Relaxed structures: Mn8N

In Mn8N, every N atom was replaced by C or O. Each began in the structure of Mn8N, and the atoms and the lattice relaxed within its symmetry.

Mn8N (Fm-3m), spin-polarized, relaxed in vdW-DF-cx (VASP) (doubtful):
{"group": "Fm-3m", "cell": {"a": 7.151}, "sites": [["Mn", "8c", 0.25, 0.25, 0.25], ["Mn", "24e", 0, 0, 0.2629], ["N", "4a", 0, 0, 0]]}

Mn8C (Fm-3m), spin-polarized, relaxed in r2SCAN (our DFT code) (doubtful):
{"group": "Fm-3m", "cell": {"a": 7.625}, "sites": [["C", "4a", 0, 0, 0], ["Mn", "8c", 0.25, 0.25, 0.25], ["Mn", "24e", 0, 0, 0.2556]]}

Mn8C (Fm-3m), spin-polarized, relaxed in HSE06 (our DFT code) (doubtful):
{"group": "Fm-3m", "cell": {"a": 8.306}, "sites": [["C", "4a", 0, 0, 0], ["Mn", "8c", 0.25, 0.25, 0.25], ["Mn", "24e", 0, 0, 0.2505]]}

Mn8O (Fm-3m), spin-polarized, relaxed in vdW-DF-cx (VASP) (doubtful):
{"group": "Fm-3m", "cell": {"a": 7.161}, "sites": [["Mn", "8c", 0.25, 0.25, 0.25], ["Mn", "24e", 0, 0, 0.2671], ["O", "4a", 0, 0, 0]]}
